Relaxed crystal structures

Cs3Sb2I3Br6 (P3m1), relaxed in r2SCAN+rVV10:
{"group": "P3m1", "cell": {"a": 8.084, "c": 9.8}, "sites": [["Cs", "1a", 0, 0, 0], ["Cs", "1b", "1/3", "2/3", 0.3], ["Cs", "1c", "2/3", "1/3", 0.6538], ["Sb", "1b", "1/3", "2/3", 0.8002], ["Sb", "1c", "2/3", "1/3", 0.1658], ["Br", "3d", 0.5, 0.5, -0.0144], ["I", "3d", 0.1623, 0.8377, 0.6408], ["Br", "3d", 0.8268, 0.1732, 0.3146]]}

Cs3Ba2SbBr4 (R-3m), relaxed in r2SCAN:
{"group": "R-3m", "cell": {"a": 5.066, "c": 62.41}, "sites": [["Sb", "3a", 0, 0, 0], ["Ba", "6c", 0, 0, 0.3044], ["Br", "6c", 0, 0, 0.3959], ["Cs", "6c", 0, 0, 0.0972], ["Br", "6c", 0, 0, 0.2014], ["Cs", "3b", 0, 0, 0.5]]}

Cs2Ra2SbBr3 (R-3m), relaxed in r2SCAN+rVV10:
{"group": "R-3m", "cell": {"a": 5.139, "c": 48.537}, "sites": [["Sb", "3a", 0, 0, 0], ["Ra", "6c", 0, 0, 0.3718], ["Br", "6c", 0, 0, 0.2513], ["Cs", "6c", 0, 0, 0.1243], ["Br", "3b", 0, 0, 0.5]]}

CsRa2SbBr2 (P-3m1), relaxed in r2SCAN+rVV10:
{"group": "P-3m1", "cell": {"a": 5.145, "c": 12.027}, "sites": [["Sb", "1a", 0, 0, 0], ["Ra", "2d", "1/3", "2/3", 0.155], ["Br", "2d", "1/3", "2/3", 0.6695], ["Cs", "1b", 0, 0, 0.5]]}

FrRa2SbBr2 (P-3m1), relaxed in r2SCAN+rVV10:
{"group": "P-3m1", "cell": {"a": 5.152, "c": 12.228}, "sites": [["Sb", "1a", 0, 0, 0], ["Ra", "2d", "1/3", "2/3", 0.1523], ["Br", "2d", "1/3", "2/3", 0.6757], ["Fr", "1b", 0, 0, 0.5]]}

FrRa2SbBr2 (P-3m1), relaxed in r2SCAN+rVV10:
{"group": "P-3m1", "cell": {"a": 5.743, "c": 8.493}, "sites": [["Sb", "1a", 0, 0, 0], ["Ra", "2d", "1/3", "2/3", 0.1846], ["Br", "2d", "1/3", "2/3", 0.6362], ["Fr", "1b", 0, 0, 0.5]]}

FrRa2SbBr2 (P63/mmc), relaxed in r2SCAN+rVV10:
{"group": "P6_3/mmc", "cell": {"a": 5.118, "c": 24.834}, "sites": [["Sb", "2a", 0, 0, 0], ["Ra", "4f", "1/3", "2/3", 0.0756], ["Br", "4f", "1/3", "2/3", 0.6613], ["Fr", "2b", 0, 0, 0.25]]}

RbRa2SbBr2 (P-3m1), relaxed in r2SCAN+rVV10:
{"group": "P-3m1", "cell": {"a": 5.113, "c": 11.579}, "sites": [["Sb", "1a", 0, 0, 0], ["Ra", "2d", "1/3", "2/3", 0.162], ["Br", "2d", "1/3", "2/3", 0.6545], ["Rb", "1b", 0, 0, 0.5]]}

RbRa2SbBr2 (P-3m1), relaxed in r2SCAN+rVV10:
{"group": "P-3m1", "cell": {"a": 5.115, "c": 23.143}, "sites": [["Br", "1a", 0, 0, 0], ["Ra", "2d", "1/3", "2/3", 0.0908], ["Sb", "2d", "1/3", "2/3", 0.8282], ["Ra", "2c", 0, 0, 0.2528], ["Br", "2d", "1/3", "2/3", 0.3446], ["Rb", "2d", "1/3", "2/3", 0.578], ["Br", "1b", 0, 0, 0.5]]}

RbRa2SbBr2 (P63/mmc), relaxed in r2SCAN+rVV10:
{"group": "P6_3/mmc", "cell": {"a": 5.041, "c": 24.323}, "sites": [["Sb", "2a", 0, 0, 0], ["Ra", "4f", "1/3", "2/3", 0.0784], ["Br", "4f", "1/3", "2/3", 0.668], ["Rb", "2b", 0, 0, 0.25]]}
